Relaxed structures: P-6c2 BaTiSi3O9(0001) on P63/mmc MoTe2(0001)

4 cells of BaTiSi3O9(0001) on 13 of MoTe2(0001), with [1-210] along [7-5-20]; the film is strained by −3.6% and −3.6% in the plane and +3.1% along its normal. The learned potential PET-MAD placed the film on the substrate, for up to three pairs of terminations. DFT then relaxed up to 6 Å on each side of the interface, with the rest of the substrate held and the rest of the film rigid, and the same atoms of each slab alone.

The interface (16 Ba, 52 Mo, 144 O, 48 Si, 104 Te and 16 Ti atoms), relaxed in r2SCAN+rVV10:
380
Lattice="-3.5458 12.2831 0 -8.8645 -9.2123 0 0 0 60.48" pbc="T T F"
Te -8.87 -5.118 6.722
Te -5.324 -5.118 6.722
Te -10.642 -2.047 6.722
Te -7.097 -2.047 6.722
Te -3.551 -2.047 6.722
Te -8.87 1.024 6.722
Te -5.324 1.024 6.722
Te -1.778 1.024 6.722
Te -10.642 4.094 6.722
Te -7.097 4.094 6.722
Te -3.551 4.094 6.722
Te -5.324 7.165 6.722
Te -3.551 10.236 6.722
Mo -8.871 -7.164 8.511
Mo -7.099 -4.094 8.511
Mo -8.871 -1.023 8.511
Mo -5.326 -1.023 8.511
Mo -1.78 -1.023 8.511
Mo -10.644 2.048 8.511
Mo -7.099 2.048 8.511
Mo -3.553 2.048 8.511
Mo -8.872 5.119 8.511
Mo -5.326 5.119 8.511
Mo -1.78 5.119 8.511
Mo -7.099 8.19 8.511
Mo -3.553 8.19 8.511
Te -8.87 -5.118 10.305
Te -5.325 -5.118 10.305
Te -10.643 -2.047 10.305
Te -7.098 -2.047 10.305
Te -3.552 -2.047 10.305
Te -8.87 1.024 10.305
Te -5.325 1.023 10.305
Te -1.779 1.024 10.305
Te -10.643 4.094 10.305
Te -7.098 4.094 10.305
Te -3.552 4.094 10.305
Te -5.325 7.165 10.305
Te -3.552 10.236 10.305
Te -8.865 -7.165 13.783
Te -7.092 -4.094 13.783
Te -8.865 -1.024 13.783
Te -5.319 -1.024 13.783
Te -1.773 -1.024 13.783
Te -10.638 2.047 13.783
Te -7.092 2.047 13.783
Te -3.546 2.047 13.783
Te -8.865 5.118 13.783
Te -5.319 5.118 13.783
Te -1.773 5.118 13.783
Te -7.092 8.189 13.783
Te -3.546 8.189 13.783
Mo -8.865 -5.118 15.578
Mo -5.319 -5.118 15.578
Mo -10.637 -2.047 15.578
Mo -7.092 -2.047 15.578
Mo -3.546 -2.047 15.578
Mo -8.865 1.024 15.578
Mo -5.319 1.024 15.578
Mo -1.773 1.024 15.578
Mo -10.637 4.094 15.578
Mo -7.092 4.094 15.578
Mo -3.546 4.094 15.578
Mo -5.319 7.165 15.578
Mo -3.546 10.236 15.578
Te -8.865 -7.165 17.374
Te -7.092 -4.094 17.374
Te -8.865 -1.024 17.374
Te -5.319 -1.024 17.374
Te -1.773 -1.024 17.374
Te -10.638 2.047 17.374
Te -7.092 2.047 17.374
Te -3.546 2.047 17.374
Te -8.865 5.118 17.374
Te -5.319 5.118 17.374
Te -1.773 5.118 17.374
Te -7.092 8.189 17.374
Te -3.546 8.189 17.374
Te -8.865 -5.118 20.903
Te -5.319 -5.118 20.903
Te -10.637 -2.047 20.903
Te -7.092 -2.047 20.903
Te -3.546 -2.047 20.903
Te -8.865 1.024 20.903
Te -5.319 1.024 20.903
Te -1.773 1.024 20.903
Te -10.637 4.094 20.903
Te -7.092 4.094 20.903
Te -3.546 4.094 20.903
Te -5.319 7.165 20.903
Te -3.546 10.236 20.903
Mo -8.865 -7.165 22.698
Mo -7.092 -4.094 22.698
Mo -8.865 -1.024 22.698
Mo -5.319 -1.024 22.698
Mo -1.773 -1.024 22.698
Mo -10.638 2.047 22.698
Mo -7.092 2.047 22.698
Mo -3.546 2.047 22.698
Mo -8.865 5.118 22.698
Mo -5.319 5.118 22.698
Mo -1.773 5.118 22.698
Mo -7.092 8.189 22.698
Mo -3.546 8.189 22.698
Te -8.865 -5.118 24.494
Te -5.319 -5.118 24.494
Te -10.637 -2.047 24.494
Te -7.092 -2.047 24.494
Te -3.546 -2.047 24.494
Te -8.865 1.024 24.494
Te -5.319 1.024 24.494
Te -1.773 1.024 24.494
Te -10.637 4.094 24.494
Te -7.092 4.094 24.494
Te -3.546 4.094 24.494
Te -5.319 7.165 24.494
Te -3.546 10.236 24.494
Te -3.511 2.04 27.937
Te -1.749 5.122 27.938
Te -8.835 -7.19 27.985
Te -7.077 -4.105 27.953
Te -8.835 -1.032 27.973
Te -5.3 -1.042 27.958
Te -1.747 -1.028 27.96
Te -10.605 2.04 27.968
Te -7.07 2.047 27.964
Te -8.854 5.097 27.974
Te -5.32 5.128 27.961
Te -7.071 8.176 27.974
Te -3.525 8.18 27.977
Mo -8.855 -5.115 29.743
Mo -5.278 1.023 29.73
Mo -3.528 4.097 29.716
Mo -5.32 -5.134 29.75
Mo -10.607 -2.064 29.758
Mo -7.068 -2.074 29.767
Mo -3.517 -2.048 29.751
Mo -8.838 1.018 29.763
Mo -1.767 1.01 29.764
Mo -10.601 4.062 29.789
Mo -7.076 4.09 29.769
Mo -5.299 7.158 29.78
Mo -3.515 10.24 29.753
Te -8.851 -7.164 31.53
Te -5.298 -1.016 31.524
Te -7.037 2.024 31.537
Te -3.532 2.081 31.524
Te -5.284 5.099 31.546
Te -1.772 5.095 31.542
Te -7.097 8.183 31.534
Te -3.506 8.195 31.54
Te -7.09 -4.124 31.555
Te -8.829 -1.034 31.552
Te -1.743 -1.036 31.561
Te -10.605 2.013 31.575
Te -8.844 5.117 31.575
O -5.27 7.337 34.047
O -3.53 0.413 34.107
O -8.689 2.806 34.078
O -6.619 -2.528 34.168
O -9.264 -3.241 34.345
O -11.424 3.155 34.436
Ba -4.347 -2.401 34.873
Ba -10.472 -1.176 34.962
Ba -6.566 3.486 35.108
Ba -8.754 -6.987 35.238
Ti -7.788 -3.189 35.31
Ti -9.956 2.772 35.305
Ti -3.466 0.94 35.696
Ti -5.245 7.238 35.705
O -3.975 2.658 36.3
O -6.105 -3.787 36.423
O -8.357 -1.762 36.433
O -10.609 1.224 36.37
O -10.089 4.368 36.387
O -6.358 5.926 36.426
O -3.555 6.951 36.434
O -1.795 0.769 36.475
O -5.782 8.836 36.481
O -8.574 -4.685 36.551
O -4.506 -0.279 36.577
O -8.217 2.421 36.644
O -1.756 3.348 37.615
Si -3.383 3.254 37.721
Si -9.559 -4.598 37.794
Si -5.938 -4.52 37.829
O -10.49 -3.248 37.753
O -6.162 1.354 37.806
Si -11.372 1.456 37.767
O -12.253 2.846 37.754
O -3.991 4.756 37.802
Si -3.22 6.184 37.841
O -2.242 -1.369 37.948
Si -7.909 -1.332 37.913
Si -1.432 0.031 37.881
Si -7.794 1.614 37.928
Si -9.616 4.795 37.864
Si -7.035 6.111 37.91
Si -5.196 9.411 37.886
O -3.582 9.438 37.859
O -6.641 -5.979 38.006
O -6.295 -1.293 38.049
Si -5.321 -0.022 37.96
O -7.994 4.821 38.004
O -7.866 7.488 37.975
O -8.492 0.16 38.09
O -3.85 2.523 39.076
O -6.305 -3.727 39.189
O -8.458 -2.13 39.181
O -1.779 0.835 39.215
O -10.563 1.428 39.157
O -10.165 4.027 39.157
O -6.06 6.024 39.172
O -3.576 6.963 39.189
O -5.691 8.691 39.22
O -8.901 -4.736 39.258
O -4.405 -0.079 39.263
O -7.982 2.357 39.34
Ba -8.688 -7.088 40.358
Ti -7.799 -3.506 40.353
Ba -4.255 -2.481 40.358
Ba -10.461 -0.946 40.358
Ti -3.366 1.1 40.353
Ti -9.572 2.635 40.353
Ba -6.028 3.66 40.358
Ti -5.139 7.242 40.353
O -7.451 -5.018 41.502
O -9.285 -3.053 41.501
O -6.664 -2.447 41.502
O -3.018 -0.412 41.502
O -9.224 1.124 41.502
O -4.853 1.553 41.501
O -2.231 2.159 41.502
O -11.058 3.088 41.501
O -8.437 3.694 41.502
O -4.791 5.73 41.502
O -6.626 7.695 41.501
O -4.004 8.3 41.502
Si -6.668 -5.296 42.875
O -9.973 -5.216 42.874
O -5.232 -4.532 42.874
Si -9.915 -3.59 42.875
Si -6.817 -1.631 42.875
O -8.196 -0.769 42.875
Si -2.236 -0.69 42.875
O -5.541 -0.61 42.874
O -0.799 0.075 42.874
Si -8.441 0.846 42.875
O -11.747 0.925 42.874
Si -5.483 1.016 42.875
O -7.005 1.61 42.874
Si -11.688 2.551 42.875
Si -2.384 2.976 42.875
O -3.763 3.837 42.875
Si -8.589 4.511 42.875
O -9.969 5.373 42.875
O -7.314 5.531 42.874
Si -4.009 5.452 42.875
O -2.572 6.216 42.874
Si -7.256 7.157 42.875
Si -4.157 9.117 42.875
O -5.536 9.979 42.875
O -7.452 -5.019 44.247
O -9.287 -3.051 44.249
O -6.664 -2.446 44.248
O -3.019 -0.413 44.247
O -9.225 1.123 44.247
O -4.855 1.555 44.249
O -2.232 2.16 44.248
O -11.06 3.09 44.249
O -8.437 3.696 44.248
O -4.792 5.729 44.247
O -6.628 7.697 44.249
O -4.005 8.302 44.248
Ba -8.688 -7.085 45.397
Ti -7.801 -3.505 45.396
Ba -4.256 -2.479 45.397
Ba -10.461 -0.943 45.397
Ti -3.368 1.101 45.396
Ti -9.574 2.636 45.396
Ba -6.029 3.663 45.397
Ti -5.141 7.242 45.396
O -8.819 -4.679 46.542
O -6.271 -3.801 46.54
O -8.307 -2.034 46.54
O -4.387 -0.073 46.542
O -1.839 0.805 46.54
O -10.592 1.463 46.542
O -8.044 2.34 46.54
O -3.875 2.572 46.54
O -10.08 4.107 46.54
O -6.16 6.069 46.542
O -3.612 6.946 46.54
O -5.648 8.713 46.54
O -6.671 -6.028 47.917
Si -9.636 -4.567 47.918
Si -5.962 -4.565 47.916
O -10.548 -3.221 47.917
Si -7.8 -1.384 47.917
O -2.239 -1.422 47.917
O -6.179 -1.268 47.915
Si -5.203 0.039 47.918
Si -1.53 0.041 47.916
O -8.444 0.113 47.917
O -6.115 1.385 47.917
Si -11.409 1.575 47.918
Si -7.735 1.576 47.916
O -12.321 2.92 47.917
Si -3.368 3.222 47.917
O -1.747 3.338 47.915
O -4.012 4.72 47.917
Si -9.573 4.757 47.917
O -7.952 4.873 47.915
Si -6.976 6.181 47.918
Si -3.303 6.182 47.916
O -7.888 7.527 47.917
Si -5.141 9.363 47.917
O -3.52 9.479 47.915
O -8.726 -4.779 49.22
O -10.499 1.362 49.22
O -3.959 2.512 49.214
O -5.732 8.653 49.214
O -6.221 -3.7 49.255
O -8.352 -2.038 49.305
O -4.337 -0.147 49.27
O -1.846 0.88 49.267
O -7.994 2.442 49.255
O -10.125 4.104 49.305
O -6.11 5.994 49.27
O -3.619 7.021 49.267
Ti -7.815 -3.581 50.276
Ti -9.587 2.561 50.276
Ti -3.414 1.107 50.44
Ti -5.187 7.249 50.44
Ba -4.022 -2.404 50.609
Ba -5.795 3.737 50.609
Ba -8.844 -7.246 50.826
Ba -10.617 -1.104 50.826
O -7.134 -5.084 51.353
O -8.907 1.057 51.353
O -5.274 1.129 51.384
O -7.046 7.27 51.384
O -9.297 -3.541 51.455
O -11.07 2.601 51.455
O -2.449 -0.107 51.647
O -3.039 2.55 51.565
O -4.222 6.035 51.647
O -4.812 8.692 51.565
O -6.785 -2.26 51.727
O -8.558 3.881 51.727
Si -6.967 -1.151 52.78
Si -8.739 4.99 52.78
Si -6.819 -4.984 52.913
Si -9.627 -4.165 52.924
Si -8.592 1.157 52.913
Si -11.399 1.977 52.924
Si -5.565 1.232 52.959
Si -7.338 7.374 52.959
O -1.342 3.543 53.074
O -3.115 9.684 53.074
O -6.592 -6.655 53.242
O -5.349 -4.351 53.25
O -8.365 -0.513 53.242
Si -1.762 -0.157 53.172
O -7.122 1.79 53.25
Si -2.967 2.788 53.208
Si -3.534 5.985 53.172
Si -4.739 8.929 53.208
O -5.718 -0.405 53.426
O -0.095 0.025 53.368
O -7.491 5.737 53.426
O -1.868 6.166 53.368
O -1.904 -1.752 53.575
O -3.677 4.389 53.575
O -8.09 -4.271 53.654
O -9.863 1.87 53.654
O -4.529 2.152 53.708
O -6.302 8.294 53.708
O -2.253 1.283 53.79
O -4.025 7.425 53.79

The strained slab of P-6c2 BaTiSi3O9(0001) alone (16 Ba, 144 O, 48 Si and 16 Ti atoms), relaxed in r2SCAN+rVV10:
224
Lattice="-3.5458 12.2831 0 -8.8645 -9.2123 0 0 0 33.6" pbc="T T F"
O -2.764 1.381 6.94
O -4.537 7.523 6.94
O -6.73 -3.584 7.141
O -9.523 -3.189 7.133
O -8.503 2.557 7.141
O -11.296 2.953 7.133
Ba -8.803 -7.222 7.584
Ba -10.576 -1.081 7.584
Ti -8.145 -3.482 8.175
Ti -9.918 2.659 8.175
Ba -4.801 -2.767 8.377
Ba -6.574 3.374 8.377
Ti -3.212 1.163 8.531
Ti -4.985 7.304 8.531
O -8.386 -1.795 9.133
O -10.159 4.347 9.133
O -8.912 -4.992 9.228
O -4.469 -0.107 9.161
O -10.685 1.149 9.228
O -6.242 6.035 9.161
O -3.912 2.692 9.335
O -5.685 8.833 9.335
O -1.633 0.868 9.422
O -3.406 7.009 9.422
O -6.685 -3.677 9.783
O -8.458 2.465 9.783
O -6.215 1.378 10.497
O -7.988 7.519 10.497
Si -7.809 -1.448 10.598
O -6.17 -1.283 10.609
Si -5.254 0.055 10.602
Si -9.582 4.693 10.598
O -7.942 4.858 10.61
Si -7.027 6.196 10.602
Si -9.566 -4.731 10.669
O -10.429 -3.335 10.745
O -2.217 -1.353 10.749
Si -11.339 1.41 10.669
O -12.202 2.806 10.745
O -3.99 4.789 10.749
Si -1.374 0.034 10.791
Si -3.399 3.278 10.766
Si -3.147 6.176 10.791
Si -5.172 9.42 10.766
O -6.651 -6.115 10.914
Si -6.069 -4.617 10.888
O -8.424 0.026 10.914
Si -7.841 1.525 10.888
O -1.792 3.281 10.863
O -3.565 9.423 10.863
O -8.689 -4.776 12.017
O -8.247 -2.207 11.951
O -4.383 -0.014 11.952
O -10.462 1.365 12.017
O -10.02 3.934 11.951
O -6.156 6.128 11.952
O -1.779 0.8 12.132
O -3.949 2.561 12.082
O -3.552 6.942 12.132
O -5.721 8.703 12.082
O -6.113 -3.952 12.344
O -7.886 2.189 12.344
Ba -8.685 -7.096 13.229
Ti -7.796 -3.514 13.224
Ba -4.253 -2.49 13.229
Ba -10.458 -0.954 13.229
Ti -3.364 1.092 13.224
Ti -9.569 2.627 13.224
Ba -6.026 3.652 13.229
Ti -5.137 7.233 13.224
O -7.448 -5.026 14.373
O -9.283 -3.061 14.372
O -6.661 -2.456 14.373
O -3.016 -0.42 14.373
O -9.221 1.116 14.373
O -4.85 1.545 14.372
O -2.229 2.15 14.373
O -11.055 3.08 14.372
O -8.434 3.686 14.373
O -4.789 5.722 14.373
O -6.623 7.686 14.372
O -4.002 8.292 14.373
Si -6.665 -5.304 15.746
O -9.971 -5.225 15.745
O -5.229 -4.54 15.745
Si -9.913 -3.599 15.746
Si -6.814 -1.639 15.746
O -8.193 -0.777 15.746
Si -2.233 -0.698 15.746
O -5.539 -0.618 15.745
O -0.797 0.066 15.745
Si -8.438 0.838 15.746
O -11.744 0.917 15.745
Si -5.481 1.008 15.746
O -7.002 1.602 15.745
Si -11.686 2.543 15.746
Si -2.382 2.967 15.746
O -3.761 3.829 15.746
Si -8.587 4.503 15.746
O -9.966 5.364 15.746
Si -4.006 5.444 15.746
O -7.312 5.523 15.745
O -2.57 6.208 15.745
Si -7.254 7.149 15.746
Si -4.155 9.109 15.746
O -5.534 9.971 15.746
O -7.449 -5.027 17.118
O -9.285 -3.059 17.12
O -6.662 -2.454 17.119
O -3.017 -0.421 17.118
O -9.222 1.115 17.118
O -4.853 1.547 17.12
O -2.229 2.152 17.119
O -11.058 3.082 17.12
O -8.434 3.688 17.119
O -4.79 5.721 17.118
O -6.625 7.688 17.12
O -4.002 8.294 17.119
Ba -8.685 -7.093 18.268
Ti -7.798 -3.514 18.267
Ba -4.253 -2.487 18.268
Ba -10.458 -0.951 18.268
Ti -3.366 1.093 18.267
Ti -9.571 2.628 18.267
Ba -6.026 3.655 18.268
Ti -5.139 7.234 18.267
O -8.816 -4.687 19.413
O -6.269 -3.81 19.411
O -8.305 -2.043 19.412
O -4.384 -0.081 19.413
O -1.836 0.796 19.411
O -10.589 1.454 19.413
O -8.042 2.332 19.411
O -3.873 2.564 19.412
O -10.078 4.099 19.412
O -6.157 6.06 19.413
O -3.609 6.938 19.411
O -5.646 8.705 19.412
O -6.668 -6.036 20.788
Si -9.633 -4.575 20.789
Si -5.96 -4.573 20.787
O -10.545 -3.229 20.788
Si -7.798 -1.393 20.788
O -2.236 -1.43 20.788
O -6.176 -1.277 20.786
Si -5.201 0.031 20.789
Si -1.528 0.033 20.787
O -8.441 0.105 20.788
O -6.113 1.377 20.788
Si -11.406 1.567 20.789
Si -7.733 1.568 20.787
O -12.318 2.912 20.788
Si -3.365 3.213 20.788
O -1.744 3.33 20.786
Si -9.57 4.749 20.788
O -4.009 4.712 20.788
O -7.949 4.865 20.786
Si -6.974 6.173 20.789
Si -3.3 6.174 20.787
O -7.886 7.518 20.788
Si -5.138 9.355 20.788
O -3.517 9.471 20.786
O -8.723 -4.788 22.091
O -6.218 -3.708 22.126
O -4.334 -0.156 22.141
O -1.844 0.871 22.138
O -10.496 1.354 22.091
O -7.991 2.434 22.126
O -3.957 2.504 22.085
O -6.107 5.986 22.141
O -3.617 7.013 22.138
O -5.73 8.645 22.085
O -8.349 -2.046 22.176
O -10.122 4.096 22.176
Ti -7.812 -3.589 23.147
Ti -9.585 2.553 23.147
Ti -3.411 1.099 23.311
Ti -5.184 7.241 23.311
Ba -4.02 -2.412 23.48
Ba -5.793 3.729 23.48
Ba -8.842 -7.254 23.697
Ba -10.615 -1.113 23.697
O -7.132 -5.092 24.225
O -8.905 1.049 24.225
O -9.295 -3.549 24.326
O -5.271 1.12 24.255
O -11.068 2.593 24.326
O -7.044 7.262 24.255
O -3.036 2.542 24.436
O -4.809 8.684 24.436
O -2.446 -0.115 24.518
O -4.219 6.027 24.518
O -6.783 -2.268 24.599
O -8.556 3.873 24.599
Si -6.964 -1.159 25.651
Si -8.737 4.982 25.651
Si -6.816 -4.993 25.784
Si -9.624 -4.173 25.795
Si -8.589 1.149 25.784
Si -5.563 1.224 25.831
Si -11.397 1.968 25.795
Si -7.336 7.366 25.831
O -1.34 3.535 25.945
O -3.113 9.676 25.945
Si -1.759 -0.165 26.043
Si -3.532 5.977 26.043
O -6.59 -6.663 26.113
O -5.347 -4.359 26.121
O -8.363 -0.521 26.113
O -7.12 1.782 26.121
Si -2.964 2.78 26.079
Si -4.737 8.921 26.079
O -0.092 0.017 26.239
O -1.865 6.158 26.239
O -5.716 -0.413 26.297
O -7.489 5.729 26.297
O -1.901 -1.761 26.447
O -3.674 4.381 26.447
O -8.087 -4.279 26.525
O -9.86 1.862 26.525
O -4.527 2.144 26.579
O -6.3 8.286 26.579
O -2.25 1.275 26.661
O -4.023 7.416 26.661
